Relaxed structures: Fm-3m PbS(110) on F-43m CdS(110)

1 cell of PbS(110) on 1 of CdS(110), with [1-10] along [1-10]; the film is strained by −1.4% and −1.4% in the plane and +1.4% along its normal. The learned potential PET-MAD placed the film on the substrate, for up to three pairs of terminations. DFT then relaxed up to 6 Å on each side of the interface, with the rest of the substrate held and the rest of the film rigid, and the same atoms of each slab alone.

The interface (11 Cd, 11 Pb and 22 S atoms), relaxed in r2SCAN+rVV10:
44
Lattice="4.1451 0 0 0 5.862 0 0 0 57.6" pbc="T T F"
S 2.08 1.59 6.661
Cd 0.007 0.443 7.309
Cd 2.078 2.965 8.758
S 0.005 4.418 8.927
S 2.076 1.511 10.898
Cd 0.003 0.048 10.992
Cd 2.072 2.931 13.003
S 0 4.396 13.003
Cd 0 0 15.075
S 2.072 1.466 15.075
Cd 2.072 2.931 17.148
S 0 4.396 17.148
Cd 0 0 19.22
S 2.072 1.466 19.22
Cd 2.072 2.931 21.293
S 0 4.396 21.293
Cd 4.13 0.019 23.337
S 2.057 1.472 23.365
S 4.116 4.377 25.386
Cd 2.043 2.908 25.46
Cd 4.104 0.003 27.371
S 2.032 1.544 27.557
Pb 4.094 2.316 29.811
S 4.096 5.102 29.822
S 2.025 2.252 31.825
Pb 2.022 5.212 31.812
Pb 4.095 2.266 34.029
S 4.096 5.157 34.026
S 2.024 2.245 36.115
Pb 2.024 5.176 36.115
Pb 4.096 2.245 38.245
S 4.096 5.176 38.245
S 2.024 2.245 40.375
Pb 2.024 5.176 40.375
Pb 4.096 2.245 42.505
S 4.096 5.176 42.505
S 2.024 2.245 44.635
Pb 2.024 5.176 44.635
S 4.093 5.147 46.646
Pb 4.096 2.256 46.675
Pb 2.023 5.185 49.001
S 2.024 2.238 49.084
S 4.106 5.084 50.866
Pb 4.101 2.397 50.953

The strained slab of Fm-3m PbS(110) alone (11 Pb and 11 S atoms), relaxed in r2SCAN+rVV10:
22
Lattice="4.1451 0 0 0 5.862 0 0 0 34.56" pbc="T T F"
Pb 4.09 2.098 6.702
S 4.093 5.283 6.782
S 2.015 2.261 8.572
Pb 2.017 5.178 8.652
Pb 4.086 2.227 10.975
S 4.089 5.218 11
S 2.016 2.254 13.02
Pb 2.016 5.185 13.02
Pb 4.089 2.254 15.15
S 4.089 5.185 15.15
S 2.016 2.254 17.28
Pb 2.016 5.185 17.28
Pb 4.089 2.254 19.41
S 4.089 5.185 19.41
S 2.016 2.254 21.541
Pb 2.016 5.185 21.541
Pb 4.089 2.264 23.581
S 4.086 5.155 23.552
Pb 2.016 5.193 25.906
S 2.017 2.246 25.989
S 4.098 5.092 27.771
Pb 4.094 2.405 27.858
